Relaxed structures from a DFT study of the Si adatom on Si-terminated C40 TaSi2(10-10)

They can include metastable forms and reference structures, such as a clean host or a free molecule. Learned potentials proposed many of the starting structures, and made any amorphous part.

The clean face (15 Si and 6 Ta atoms), relaxed in r2SCAN with the first 9 atoms held:
21
Lattice="4.7766 0 0 0 6.5569 0 0 0 24" pbc="T T F"
Si 2.388 1.093 6.5
Si 1.253 3.278 7.155
Si 3.523 5.464 7.155
Ta 0 1.093 7.811
Si 3.523 3.278 8.466
Si 1.253 5.464 8.466
Si 2.388 1.093 9.121
Ta 1.194 3.278 9.879
Ta 3.583 5.464 9.879
Si 0.004 1.094 10.557
Si 3.635 3.286 11.309
Si 1.146 5.446 11.312
Ta 2.377 1.097 11.957
Si 3.647 5.471 12.597
Si 1.137 3.267 12.74
Si 4.759 1.093 13.139
Ta 3.55 3.262 14
Ta 1.232 5.511 13.985
Si 2.34 1.128 14.724
Si 3.639 5.509 15.304
Si 4.773 1.092 15.629

A slab (60 Si and 24 Ta atoms), relaxed in r2SCAN with the first 36 atoms held:
84
Lattice="9.5532 -6.5569 0 9.5532 6.5569 0 0 0 24" pbc="T T F"
Si 2.388 1.093 6.5
Si 7.165 1.093 6.5
Si 11.941 1.093 6.5
Si 16.718 1.093 6.5
Si 6.03 -3.278 7.155
Si 10.806 -3.278 7.155
Si 3.523 -1.093 7.155
Si 8.3 -1.093 7.155
Si 13.076 -1.093 7.155
Si 6.03 3.279 7.155
Si 10.807 3.279 7.155
Si 8.3 5.464 7.155
Ta 9.553 -5.464 7.811
Ta 4.777 1.093 7.811
Ta 9.553 1.093 7.811
Ta 14.33 1.093 7.811
Si 8.3 -3.278 8.466
Si 13.076 -3.278 8.466
Si 6.03 -1.093 8.466
Si 10.806 -1.093 8.466
Si 15.583 -1.093 8.466
Si 8.3 3.279 8.466
Si 13.077 3.279 8.466
Si 10.806 5.464 8.466
Si 2.388 1.093 9.121
Si 7.165 1.093 9.121
Si 11.941 1.093 9.121
Si 16.718 1.093 9.121
Ta 5.971 -3.278 9.879
Ta 10.747 -3.278 9.879
Ta 3.583 -1.093 9.879
Ta 8.359 -1.093 9.879
Ta 13.136 -1.093 9.879
Ta 5.971 3.279 9.879
Ta 10.747 3.279 9.879
Ta 8.359 5.464 9.879
Si 9.557 -5.464 10.558
Si 4.78 1.093 10.558
Si 9.557 1.093 10.558
Si 14.334 1.093 10.558
Si 8.413 -3.272 11.309
Si 13.19 -3.272 11.309
Si 5.921 -1.111 11.313
Si 10.698 -1.111 11.313
Si 15.475 -1.111 11.313
Si 8.413 3.285 11.309
Si 13.19 3.285 11.309
Si 10.698 5.446 11.313
Ta 2.377 1.097 11.957
Ta 7.153 1.097 11.957
Ta 11.93 1.097 11.957
Ta 16.706 1.097 11.957
Si 3.646 -1.086 12.598
Si 8.422 -1.087 12.598
Si 13.199 -1.087 12.598
Si 8.422 5.47 12.598
Si 5.913 -3.291 12.742
Si 10.69 -3.291 12.742
Si 5.913 3.266 12.742
Si 10.69 3.266 12.742
Si 9.536 -5.464 13.141
Si 4.759 1.093 13.141
Si 9.536 1.093 13.141
Si 14.313 1.093 13.141
Ta 8.328 -3.297 14
Ta 13.104 -3.297 14
Ta 6.008 -1.046 13.986
Ta 10.785 -1.046 13.986
Ta 15.562 -1.046 13.986
Ta 8.328 3.26 14
Ta 13.104 3.26 14
Ta 10.785 5.511 13.986
Si 2.338 1.128 14.724
Si 7.114 1.128 14.724
Si 11.891 1.128 14.724
Si 16.668 1.128 14.724
Si 3.638 -1.046 15.302
Si 8.414 -1.046 15.302
Si 13.191 -1.046 15.302
Si 8.414 5.511 15.302
Si 9.548 -5.465 15.632
Si 4.771 1.092 15.632
Si 9.548 1.092 15.632
Si 14.325 1.092 15.632

A slab (61 Si and 24 Ta atoms), relaxed in r2SCAN with the first 36 atoms held:
85
Lattice="9.5532 -6.5569 0 9.5532 6.5569 0 0 0 24" pbc="T T F"
Si 2.388 1.093 6.5
Si 7.165 1.093 6.5
Si 11.941 1.093 6.5
Si 16.718 1.093 6.5
Si 6.03 -3.278 7.155
Si 10.806 -3.278 7.155
Si 3.523 -1.093 7.155
Si 8.3 -1.093 7.155
Si 13.076 -1.093 7.155
Si 6.03 3.279 7.155
Si 10.807 3.279 7.155
Si 8.3 5.464 7.155
Ta 9.553 -5.464 7.811
Ta 4.777 1.093 7.811
Ta 9.553 1.093 7.811
Ta 14.33 1.093 7.811
Si 8.3 -3.278 8.466
Si 13.076 -3.278 8.466
Si 6.03 -1.093 8.466
Si 10.806 -1.093 8.466
Si 15.583 -1.093 8.466
Si 8.3 3.279 8.466
Si 13.077 3.279 8.466
Si 10.806 5.464 8.466
Si 2.388 1.093 9.121
Si 7.165 1.093 9.121
Si 11.941 1.093 9.121
Si 16.718 1.093 9.121
Ta 5.971 -3.278 9.879
Ta 10.747 -3.278 9.879
Ta 3.583 -1.093 9.879
Ta 8.359 -1.093 9.879
Ta 13.136 -1.093 9.879
Ta 5.971 3.279 9.879
Ta 10.747 3.279 9.879
Ta 8.359 5.464 9.879
Si 9.555 1.094 10.549
Si 9.563 -5.464 10.556
Si 4.779 1.089 10.605
Si 14.329 1.097 10.555
Si 8.423 -3.278 11.312
Si 13.181 -3.282 11.311
Si 5.93 -1.106 11.313
Si 10.689 -1.11 11.311
Si 15.481 -1.096 11.306
Si 8.418 3.288 11.31
Si 13.187 3.284 11.307
Si 10.695 5.449 11.308
Ta 7.161 1.103 11.931
Ta 11.922 1.099 11.943
Ta 2.382 1.077 11.976
Ta 16.714 1.101 11.957
Si 3.687 -1.08 12.598
Si 8.422 -1.081 12.595
Si 13.197 -1.075 12.594
Si 5.896 3.268 12.643
Si 8.419 5.458 12.609
Si 5.909 -3.304 12.731
Si 10.694 -3.287 12.749
Si 10.698 3.277 12.743
Si 9.548 -5.462 13.137
Si 9.525 1.122 13.118
Si 14.311 1.079 13.14
Si 4.768 1.08 13.257
Ta 8.333 -3.3 13.995
Ta 13.142 -3.235 14.028
Ta 6.028 -1.09 13.993
Ta 15.564 -1.088 14.022
Ta 10.761 -1.012 13.977
Ta 13.087 3.247 13.985
Ta 8.276 3.27 14.048
Ta 10.818 5.537 13.968
Si 7.062 1.079 14.666
Si 16.662 1.137 14.729
Si 11.843 1.158 14.718
Si 2.537 1.094 14.823
Si 3.685 -1.048 15.193
Si 8.419 -1.072 15.316
Si 13.122 -0.966 15.319
Si 5.785 3.083 15.348
Si 8.529 5.613 15.33
Si 9.656 -5.373 15.583
Si 9.489 1.081 15.624
Si 14.319 1.112 15.633
Si 6.99 4.522 16.597

A slab (61 Si and 24 Ta atoms), relaxed in r2SCAN with the first 36 atoms held:
85
Lattice="9.5532 -6.5569 0 9.5532 6.5569 0 0 0 24" pbc="T T F"
Si 2.388 1.093 6.5
Si 7.165 1.093 6.5
Si 11.941 1.093 6.5
Si 16.718 1.093 6.5
Si 6.03 -3.278 7.155
Si 10.806 -3.278 7.155
Si 3.523 -1.093 7.155
Si 8.3 -1.093 7.155
Si 13.076 -1.093 7.155
Si 6.03 3.279 7.155
Si 10.807 3.279 7.155
Si 8.3 5.464 7.155
Ta 9.553 -5.464 7.811
Ta 4.777 1.093 7.811
Ta 9.553 1.093 7.811
Ta 14.33 1.093 7.811
Si 8.3 -3.278 8.466
Si 13.076 -3.278 8.466
Si 6.03 -1.093 8.466
Si 10.806 -1.093 8.466
Si 15.583 -1.093 8.466
Si 8.3 3.279 8.466
Si 13.077 3.279 8.466
Si 10.806 5.464 8.466
Si 2.388 1.093 9.121
Si 7.165 1.093 9.121
Si 11.941 1.093 9.121
Si 16.718 1.093 9.121
Ta 5.971 -3.278 9.879
Ta 10.747 -3.278 9.879
Ta 3.583 -1.093 9.879
Ta 8.359 -1.093 9.879
Ta 13.136 -1.093 9.879
Ta 5.971 3.279 9.879
Ta 10.747 3.279 9.879
Ta 8.359 5.464 9.879
Si 9.556 -5.465 10.535
Si 4.785 1.091 10.551
Si 9.553 1.095 10.563
Si 14.331 1.094 10.551
Si 8.407 -3.274 11.307
Si 13.199 -3.272 11.305
Si 5.917 -1.111 11.317
Si 10.696 -1.101 11.318
Si 15.469 -1.105 11.31
Si 8.415 3.284 11.312
Si 13.196 3.278 11.313
Si 10.694 5.442 11.315
Ta 2.385 1.092 11.927
Ta 16.709 1.094 11.927
Ta 7.151 1.101 11.953
Ta 11.932 1.101 11.961
Si 10.7 -3.297 12.65
Si 3.635 -1.094 12.605
Si 8.412 -1.093 12.606
Si 13.198 -1.088 12.61
Si 8.414 5.472 12.599
Si 5.922 3.278 12.745
Si 5.925 -3.289 12.754
Si 10.688 3.267 12.754
Si 9.534 -5.468 13.058
Si 4.755 1.11 13.126
Si 14.324 1.1 13.121
Si 9.541 1.072 13.155
Ta 8.413 -3.293 14.022
Ta 13.071 -3.277 14.018
Ta 10.759 -1.145 14.045
Ta 5.973 -1.026 13.988
Ta 15.573 -1.024 13.98
Ta 13.106 3.237 14.005
Ta 8.331 3.252 14.006
Ta 10.756 5.536 14.001
Si 2.387 1.104 14.648
Si 7.084 1.146 14.708
Si 11.855 1.101 14.733
Si 16.683 1.154 14.727
Si 3.628 -1.081 15.328
Si 8.335 -1.004 15.311
Si 13.257 -0.986 15.311
Si 8.375 5.495 15.333
Si 9.546 -5.473 15.526
Si 14.326 1.172 15.602
Si 10.745 -3.376 15.739
Si 4.745 1.051 15.659
Si 9.524 1.102 15.652

A slab (61 Si and 24 Ta atoms), relaxed in r2SCAN with the first 36 atoms held:
85
Lattice="9.5532 -6.5569 0 9.5532 6.5569 0 0 0 24" pbc="T T F"
Si 2.388 1.093 6.5
Si 7.165 1.093 6.5
Si 11.941 1.093 6.5
Si 16.718 1.093 6.5
Si 6.03 -3.278 7.155
Si 10.806 -3.278 7.155
Si 3.523 -1.093 7.155
Si 8.3 -1.093 7.155
Si 13.076 -1.093 7.155
Si 6.03 3.279 7.155
Si 10.807 3.279 7.155
Si 8.3 5.464 7.155
Ta 9.553 -5.464 7.811
Ta 4.777 1.093 7.811
Ta 9.553 1.093 7.811
Ta 14.33 1.093 7.811
Si 8.3 -3.278 8.466
Si 13.076 -3.278 8.466
Si 6.03 -1.093 8.466
Si 10.806 -1.093 8.466
Si 15.583 -1.093 8.466
Si 8.3 3.279 8.466
Si 13.077 3.279 8.466
Si 10.806 5.464 8.466
Si 2.388 1.093 9.121
Si 7.165 1.093 9.121
Si 11.941 1.093 9.121
Si 16.718 1.093 9.121
Ta 5.971 -3.278 9.879
Ta 10.747 -3.278 9.879
Ta 3.583 -1.093 9.879
Ta 8.359 -1.093 9.879
Ta 13.136 -1.093 9.879
Ta 5.971 3.279 9.879
Ta 10.747 3.279 9.879
Ta 8.359 5.464 9.879
Si 9.553 -5.465 10.55
Si 4.786 1.09 10.549
Si 9.555 1.096 10.557
Si 14.334 1.094 10.555
Si 8.412 -3.278 11.311
Si 13.195 -3.272 11.307
Si 5.922 -1.113 11.316
Si 10.7 -1.105 11.308
Si 15.473 -1.106 11.309
Si 8.409 3.283 11.305
Si 13.19 3.287 11.311
Si 10.681 5.449 11.322
Ta 2.386 1.095 11.923
Ta 7.153 1.092 11.957
Ta 11.925 1.106 11.955
Ta 16.709 1.087 11.966
Si 3.654 -1.082 12.594
Si 8.426 -1.092 12.601
Si 13.192 -1.077 12.584
Si 8.424 5.465 12.623
Si 10.699 -3.289 12.728
Si 5.915 3.266 12.719
Si 5.923 -3.294 12.752
Si 10.678 3.281 12.755
Si 9.552 -5.474 13.116
Si 4.757 1.096 13.133
Si 9.534 1.083 13.142
Si 14.309 1.096 13.14
Ta 8.347 -3.317 14.015
Ta 13.12 -3.268 13.987
Ta 15.554 -1.062 13.971
Ta 6.006 -1.043 13.982
Ta 10.795 -1.041 13.984
Ta 8.308 3.245 13.984
Ta 13.103 3.265 13.989
Ta 10.773 5.519 14.066
Si 2.376 1.142 14.649
Si 7.107 1.127 14.725
Si 11.879 1.145 14.722
Si 16.654 1.105 14.731
Si 8.411 -1.051 15.288
Si 3.626 -1.041 15.292
Si 13.193 -1.023 15.293
Si 8.271 5.429 15.456
Si 9.615 -5.209 15.584
Si 4.76 1.099 15.637
Si 9.543 1.076 15.637
Si 14.317 1.125 15.623
Si 10.014 5.957 16.837

A slab (61 Si and 24 Ta atoms), relaxed in r2SCAN with the first 36 atoms held:
85
Lattice="9.5532 -6.5569 0 9.5532 6.5569 0 0 0 24" pbc="T T F"
Si 2.388 1.093 6.5
Si 7.165 1.093 6.5
Si 11.941 1.093 6.5
Si 16.718 1.093 6.5
Si 6.03 -3.278 7.155
Si 10.806 -3.278 7.155
Si 3.523 -1.093 7.155
Si 8.3 -1.093 7.155
Si 13.076 -1.093 7.155
Si 6.03 3.279 7.155
Si 10.807 3.279 7.155
Si 8.3 5.464 7.155
Ta 9.553 -5.464 7.811
Ta 4.777 1.093 7.811
Ta 9.553 1.093 7.811
Ta 14.33 1.093 7.811
Si 8.3 -3.278 8.466
Si 13.076 -3.278 8.466
Si 6.03 -1.093 8.466
Si 10.806 -1.093 8.466
Si 15.583 -1.093 8.466
Si 8.3 3.279 8.466
Si 13.077 3.279 8.466
Si 10.806 5.464 8.466
Si 2.388 1.093 9.121
Si 7.165 1.093 9.121
Si 11.941 1.093 9.121
Si 16.718 1.093 9.121
Ta 5.971 -3.278 9.879
Ta 10.747 -3.278 9.879
Ta 3.583 -1.093 9.879
Ta 8.359 -1.093 9.879
Ta 13.136 -1.093 9.879
Ta 5.971 3.279 9.879
Ta 10.747 3.279 9.879
Ta 8.359 5.464 9.879
Si 9.552 -5.468 10.536
Si 4.78 1.097 10.543
Si 9.562 1.094 10.555
Si 14.331 1.09 10.598
Si 8.41 -3.276 11.306
Si 13.2 -3.276 11.302
Si 5.92 -1.09 11.297
Si 10.702 -1.095 11.306
Si 15.479 -1.1 11.317
Si 8.426 3.278 11.311
Si 13.184 3.269 11.311
Si 10.686 5.442 11.316
Ta 2.377 1.098 11.914
Ta 7.158 1.1 11.95
Ta 16.711 1.098 11.949
Ta 11.945 1.087 11.973
Si 5.884 -3.281 12.602
Si 10.707 -3.279 12.643
Si 3.631 -1.075 12.601
Si 8.412 -1.094 12.606
Si 13.216 -1.09 12.594
Si 8.418 5.466 12.611
Si 5.93 3.262 12.749
Si 10.696 3.264 12.753
Si 9.538 -5.441 13.068
Si 4.755 1.1 13.106
Si 9.56 1.07 13.13
Si 14.322 1.088 13.31
Ta 8.366 -3.268 14.05
Ta 13.066 -3.303 14.009
Ta 5.976 -1.07 13.993
Ta 10.776 -1.108 14.017
Ta 15.6 -1.071 13.999
Ta 8.346 3.205 13.996
Ta 13.133 3.32 14.035
Ta 10.739 5.557 14
Si 2.352 1.116 14.613
Si 7.064 1.14 14.732
Si 12.003 1.111 14.831
Si 16.682 1.086 14.758
Si 13.297 -0.941 15.136
Si 5.851 -3.452 15.156
Si 8.389 -0.931 15.309
Si 8.419 5.415 15.295
Si 3.552 -0.986 15.367
Si 9.509 -5.455 15.583
Si 10.737 -3.35 15.593
Si 4.735 1.099 15.619
Si 9.591 1.154 15.586

A slab (61 Si and 24 Ta atoms), relaxed in r2SCAN with the first 36 atoms held:
85
Lattice="9.5532 -6.5569 0 9.5532 6.5569 0 0 0 24" pbc="T T F"
Si 2.388 1.093 6.5
Si 7.165 1.093 6.5
Si 11.941 1.093 6.5
Si 16.718 1.093 6.5
Si 6.03 -3.278 7.155
Si 10.806 -3.278 7.155
Si 3.523 -1.093 7.155
Si 8.3 -1.093 7.155
Si 13.076 -1.093 7.155
Si 6.03 3.279 7.155
Si 10.807 3.279 7.155
Si 8.3 5.464 7.155
Ta 9.553 -5.464 7.811
Ta 4.777 1.093 7.811
Ta 9.553 1.093 7.811
Ta 14.33 1.093 7.811
Si 8.3 -3.278 8.466
Si 13.076 -3.278 8.466
Si 6.03 -1.093 8.466
Si 10.806 -1.093 8.466
Si 15.583 -1.093 8.466
Si 8.3 3.279 8.466
Si 13.077 3.279 8.466
Si 10.806 5.464 8.466
Si 2.388 1.093 9.121
Si 7.165 1.093 9.121
Si 11.941 1.093 9.121
Si 16.718 1.093 9.121
Ta 5.971 -3.278 9.879
Ta 10.747 -3.278 9.879
Ta 3.583 -1.093 9.879
Ta 8.359 -1.093 9.879
Ta 13.136 -1.093 9.879
Ta 5.971 3.279 9.879
Ta 10.747 3.279 9.879
Ta 8.359 5.464 9.879
Si 9.556 -5.462 10.561
Si 4.78 1.09 10.6
Si 9.555 1.091 10.553
Si 14.332 1.098 10.555
Si 8.418 -3.276 11.316
Si 13.179 -3.286 11.308
Si 5.933 -1.106 11.319
Si 10.688 -1.114 11.317
Si 15.477 -1.09 11.302
Si 8.413 3.281 11.292
Si 13.197 3.282 11.31
Si 10.699 5.458 11.305
Ta 11.923 1.097 11.935
Ta 2.39 1.085 11.969
Ta 7.159 1.097 11.953
Ta 16.713 1.105 11.975
Si 3.69 -1.075 12.588
Si 8.43 -1.083 12.618
Si 13.191 -1.074 12.591
Si 5.864 3.263 12.599
Si 8.418 5.466 12.619
Si 5.913 -3.293 12.748
Si 10.687 -3.299 12.745
Si 10.704 3.287 12.667
Si 9.563 -5.49 13.149
Si 9.539 1.132 13.127
Si 14.301 1.092 13.133
Si 4.776 1.093 13.305
Ta 8.331 -3.356 14.001
Ta 13.115 -3.231 14.026
Ta 6.059 -1.066 14.004
Ta 15.542 -1.095 13.992
Ta 10.761 -1.026 13.976
Ta 8.284 3.296 13.997
Ta 13.079 3.256 13.983
Ta 10.808 5.467 14.004
Si 11.817 1.168 14.696
Si 2.474 1.097 14.827
Si 7.109 1.104 14.771
Si 16.619 1.115 14.753
Si 3.722 -0.996 15.141
Si 8.464 -1.068 15.245
Si 5.825 3.143 15.183
Si 13.094 -0.945 15.319
Si 8.421 5.569 15.531
Si 9.617 -5.423 15.588
Si 14.282 1.142 15.619
Si 9.497 1.39 15.66
Si 9.94 3.845 16.058

A slab (61 Si and 24 Ta atoms), relaxed in r2SCAN with the first 36 atoms held:
85
Lattice="9.5532 -6.5569 0 9.5532 6.5569 0 0 0 24" pbc="T T F"
Si 2.388 1.093 6.5
Si 7.165 1.093 6.5
Si 11.941 1.093 6.5
Si 16.718 1.093 6.5
Si 6.03 -3.278 7.155
Si 10.806 -3.278 7.155
Si 3.523 -1.093 7.155
Si 8.3 -1.093 7.155
Si 13.076 -1.093 7.155
Si 6.03 3.279 7.155
Si 10.807 3.279 7.155
Si 8.3 5.464 7.155
Ta 9.553 -5.464 7.811
Ta 4.777 1.093 7.811
Ta 9.553 1.093 7.811
Ta 14.33 1.093 7.811
Si 8.3 -3.278 8.466
Si 13.076 -3.278 8.466
Si 6.03 -1.093 8.466
Si 10.806 -1.093 8.466
Si 15.583 -1.093 8.466
Si 8.3 3.279 8.466
Si 13.077 3.279 8.466
Si 10.806 5.464 8.466
Si 2.388 1.093 9.121
Si 7.165 1.093 9.121
Si 11.941 1.093 9.121
Si 16.718 1.093 9.121
Ta 5.971 -3.278 9.879
Ta 10.747 -3.278 9.879
Ta 3.583 -1.093 9.879
Ta 8.359 -1.093 9.879
Ta 13.136 -1.093 9.879
Ta 5.971 3.279 9.879
Ta 10.747 3.279 9.879
Ta 8.359 5.464 9.879
Si 9.565 -5.464 10.549
Si 4.776 1.092 10.603
Si 9.554 1.092 10.552
Si 14.325 1.098 10.552
Si 8.423 -3.278 11.311
Si 13.177 -3.283 11.304
Si 5.921 -1.109 11.321
Si 10.686 -1.111 11.314
Si 15.468 -1.092 11.308
Si 8.418 3.284 11.31
Si 13.189 3.284 11.308
Si 10.702 5.453 11.316
Ta 7.153 1.098 11.947
Ta 16.721 1.102 11.941
Ta 2.391 1.089 11.975
Ta 11.926 1.096 11.952
Si 3.665 -1.083 12.599
Si 8.409 -1.097 12.608
Si 13.195 -1.079 12.585
Si 5.873 3.272 12.6
Si 8.422 5.467 12.609
Si 5.912 -3.316 12.728
Si 10.696 -3.289 12.745
Si 10.703 3.276 12.746
Si 9.552 -5.466 13.117
Si 9.532 1.115 13.114
Si 14.324 1.072 13.133
Si 4.776 1.083 13.31
Ta 8.334 -3.333 14.004
Ta 13.12 -3.22 14.009
Ta 6.019 -1.111 13.991
Ta 15.536 -1.133 14.049
Ta 10.75 -1.021 13.974
Ta 13.104 3.235 13.982
Ta 8.279 3.264 14.002
Ta 10.787 5.532 13.981
Si 7.129 1.022 14.678
Si 16.647 1.1 14.741
Si 11.781 1.197 14.714
Si 2.509 1.102 14.819
Si 3.672 -1.053 15.178
Si 5.83 2.949 15.217
Si 8.434 -1.106 15.333
Si 8.462 5.54 15.296
Si 13.082 -0.913 15.357
Si 9.604 -5.439 15.557
Si 14.293 1.222 15.594
Si 9.486 1.067 15.653
Si 14.592 -2.08 16.665

A slab (61 Si and 24 Ta atoms), relaxed in r2SCAN with the first 36 atoms held:
85
Lattice="9.5532 -6.5569 0 9.5532 6.5569 0 0 0 24" pbc="T T F"
Si 2.388 1.093 6.5
Si 7.165 1.093 6.5
Si 11.941 1.093 6.5
Si 16.718 1.093 6.5
Si 6.03 -3.278 7.155
Si 10.806 -3.278 7.155
Si 3.523 -1.093 7.155
Si 8.3 -1.093 7.155
Si 13.076 -1.093 7.155
Si 6.03 3.279 7.155
Si 10.807 3.279 7.155
Si 8.3 5.464 7.155
Ta 9.553 -5.464 7.811
Ta 4.777 1.093 7.811
Ta 9.553 1.093 7.811
Ta 14.33 1.093 7.811
Si 8.3 -3.278 8.466
Si 13.076 -3.278 8.466
Si 6.03 -1.093 8.466
Si 10.806 -1.093 8.466
Si 15.583 -1.093 8.466
Si 8.3 3.279 8.466
Si 13.077 3.279 8.466
Si 10.806 5.464 8.466
Si 2.388 1.093 9.121
Si 7.165 1.093 9.121
Si 11.941 1.093 9.121
Si 16.718 1.093 9.121
Ta 5.971 -3.278 9.879
Ta 10.747 -3.278 9.879
Ta 3.583 -1.093 9.879
Ta 8.359 -1.093 9.879
Ta 13.136 -1.093 9.879
Ta 5.971 3.279 9.879
Ta 10.747 3.279 9.879
Ta 8.359 5.464 9.879
Si 9.562 -5.466 10.531
Si 14.325 1.1 10.55
Si 4.782 1.09 10.588
Si 9.555 1.093 10.555
Si 8.412 -3.277 11.312
Si 13.192 -3.282 11.306
Si 5.917 -1.112 11.327
Si 10.69 -1.104 11.316
Si 15.471 -1.088 11.29
Si 8.421 3.284 11.305
Si 13.197 3.28 11.316
Si 10.7 5.449 11.313
Ta 2.393 1.086 11.926
Ta 7.161 1.1 11.928
Ta 16.714 1.089 11.93
Ta 11.927 1.099 11.957
Si 3.659 -1.083 12.613
Si 8.409 -1.088 12.613
Si 13.197 -1.08 12.617
Si 5.902 3.274 12.608
Si 8.417 5.463 12.614
Si 10.708 -3.292 12.661
Si 5.93 -3.31 12.756
Si 10.703 3.279 12.751
Si 9.55 -5.46 13.037
Si 9.537 1.099 13.127
Si 14.325 1.083 13.117
Si 4.77 1.104 13.277
Ta 8.418 -3.311 14.015
Ta 5.996 -1.079 13.997
Ta 10.726 -1.103 14.035
Ta 15.593 -1.07 13.988
Ta 13.097 3.217 13.994
Ta 8.277 3.255 14.025
Ta 10.768 5.561 13.992
Ta 13.116 -3.217 14.072
Si 2.539 1.089 14.715
Si 7.049 1.082 14.666
Si 11.815 1.128 14.736
Si 16.687 1.146 14.759
Si 3.672 -1.078 15.198
Si 5.832 3.125 15.193
Si 8.344 -1.043 15.328
Si 13.189 -0.909 15.347
Si 8.45 5.556 15.353
Si 9.613 -5.439 15.469
Si 9.482 1.085 15.635
Si 14.338 1.198 15.584
Si 10.755 -3.331 15.729

A slab (61 Si and 24 Ta atoms), relaxed in r2SCAN with the first 36 atoms held:
85
Lattice="9.5532 -6.5569 0 9.5532 6.5569 0 0 0 24" pbc="T T F"
Si 2.388 1.093 6.5
Si 7.165 1.093 6.5
Si 11.941 1.093 6.5
Si 16.718 1.093 6.5
Si 6.03 -3.278 7.155
Si 10.806 -3.278 7.155
Si 3.523 -1.093 7.155
Si 8.3 -1.093 7.155
Si 13.076 -1.093 7.155
Si 6.03 3.279 7.155
Si 10.807 3.279 7.155
Si 8.3 5.464 7.155
Ta 9.553 -5.464 7.811
Ta 4.777 1.093 7.811
Ta 9.553 1.093 7.811
Ta 14.33 1.093 7.811
Si 8.3 -3.278 8.466
Si 13.076 -3.278 8.466
Si 6.03 -1.093 8.466
Si 10.806 -1.093 8.466
Si 15.583 -1.093 8.466
Si 8.3 3.279 8.466
Si 13.077 3.279 8.466
Si 10.806 5.464 8.466
Si 2.388 1.093 9.121
Si 7.165 1.093 9.121
Si 11.941 1.093 9.121
Si 16.718 1.093 9.121
Ta 5.971 -3.278 9.879
Ta 10.747 -3.278 9.879
Ta 3.583 -1.093 9.879
Ta 8.359 -1.093 9.879
Ta 13.136 -1.093 9.879
Ta 5.971 3.279 9.879
Ta 10.747 3.279 9.879
Ta 8.359 5.464 9.879
Si 9.561 -5.463 10.553
Si 4.778 1.091 10.604
Si 9.56 1.09 10.558
Si 14.323 1.096 10.585
Si 8.418 -3.272 11.318
Si 13.164 -3.28 11.303
Si 5.928 -1.108 11.32
Si 10.692 -1.103 11.307
Si 15.473 -1.087 11.28
Si 8.425 3.284 11.302
Si 13.178 3.278 11.315
Si 10.705 5.459 11.299
Ta 7.154 1.106 11.95
Ta 2.382 1.088 11.975
Ta 11.936 1.084 12.007
Ta 16.715 1.098 11.965
Si 3.676 -1.071 12.592
Si 8.4 -1.079 12.612
Si 13.202 -1.097 12.624
Si 5.895 3.264 12.59
Si 8.451 5.472 12.587
Si 10.689 -3.261 12.708
Si 10.705 3.286 12.727
Si 5.896 -3.323 12.769
Si 9.555 -5.445 13.126
Si 9.53 1.145 13.141
Si 14.313 1.044 13.239
Si 4.778 1.088 13.305
Ta 8.325 -3.304 14.004
Ta 13.148 -3.229 14.001
Ta 6.016 -1.094 13.991
Ta 15.632 -1.134 13.96
Ta 10.723 -1.003 13.999
Ta 8.287 3.287 14.005
Ta 13.063 3.295 13.974
Ta 10.816 5.535 13.96
Si 7.104 1.058 14.721
Si 2.511 1.113 14.832
Si 12.035 1.073 14.816
Si 16.648 1.135 14.755
Si 3.679 -1.013 15.193
Si 8.392 -1.071 15.343
Si 5.84 3.057 15.276
Si 8.506 5.577 15.272
Si 9.616 -5.412 15.568
Si 9.515 1.081 15.607
Si 14.449 0.718 15.724
Si 12.138 -1.753 15.885
Si 14.387 -1.723 16.336

A slab (61 Si and 24 Ta atoms), relaxed in r2SCAN with the first 36 atoms held:
85
Lattice="9.5532 -6.5569 0 9.5532 6.5569 0 0 0 24" pbc="T T F"
Si 2.388 1.093 6.5
Si 7.165 1.093 6.5
Si 11.941 1.093 6.5
Si 16.718 1.093 6.5
Si 6.03 -3.278 7.155
Si 10.806 -3.278 7.155
Si 3.523 -1.093 7.155
Si 8.3 -1.093 7.155
Si 13.076 -1.093 7.155
Si 6.03 3.279 7.155
Si 10.807 3.279 7.155
Si 8.3 5.464 7.155
Ta 9.553 -5.464 7.811
Ta 4.777 1.093 7.811
Ta 9.553 1.093 7.811
Ta 14.33 1.093 7.811
Si 8.3 -3.278 8.466
Si 13.076 -3.278 8.466
Si 6.03 -1.093 8.466
Si 10.806 -1.093 8.466
Si 15.583 -1.093 8.466
Si 8.3 3.279 8.466
Si 13.077 3.279 8.466
Si 10.806 5.464 8.466
Si 2.388 1.093 9.121
Si 7.165 1.093 9.121
Si 11.941 1.093 9.121
Si 16.718 1.093 9.121
Ta 5.971 -3.278 9.879
Ta 10.747 -3.278 9.879
Ta 3.583 -1.093 9.879
Ta 8.359 -1.093 9.879
Ta 13.136 -1.093 9.879
Ta 5.971 3.279 9.879
Ta 10.747 3.279 9.879
Ta 8.359 5.464 9.879
Si 9.555 1.09 10.547
Si 9.562 -5.465 10.55
Si 4.778 1.091 10.596
Si 14.328 1.097 10.557
Si 8.418 -3.276 11.314
Si 13.187 -3.283 11.3
Si 5.922 -1.111 11.32
Si 10.687 -1.102 11.314
Si 15.469 -1.088 11.299
Si 8.424 3.283 11.303
Si 13.191 3.281 11.312
Si 10.703 5.455 11.312
Ta 7.157 1.102 11.925
Ta 11.93 1.101 11.942
Ta 2.388 1.09 11.958
Ta 16.718 1.096 11.951
Si 3.667 -1.084 12.604
Si 8.4 -1.084 12.608
Si 13.178 -1.087 12.628
Si 5.908 3.271 12.605
Si 8.424 5.463 12.604
Si 5.916 -3.315 12.744
Si 10.684 -3.275 12.693
Si 10.707 3.277 12.739
Si 9.555 -5.457 13.123
Si 9.535 1.117 13.115
Si 14.315 1.065 13.129
Si 4.782 1.088 13.289
Ta 8.347 -3.311 14.005
Ta 13.136 -3.239 14.045
Ta 6.013 -1.093 13.992
Ta 10.735 -1.056 14.021
Ta 15.561 -1.098 14.002
Ta 13.098 3.235 13.987
Ta 8.288 3.262 14.013
Ta 10.8 5.529 13.982
Si 7.067 1.069 14.684
Si 11.855 1.126 14.698
Si 16.671 1.12 14.75
Si 2.523 1.089 14.786
Si 3.682 -1.051 15.186
Si 5.844 3.101 15.191
Si 8.392 -1.069 15.315
Si 8.475 5.582 15.283
Si 13.115 -0.957 15.503
Si 9.617 -5.4 15.574
Si 9.497 1.09 15.607
Si 14.332 1.139 15.601
Si 11.534 -2.578 16.144
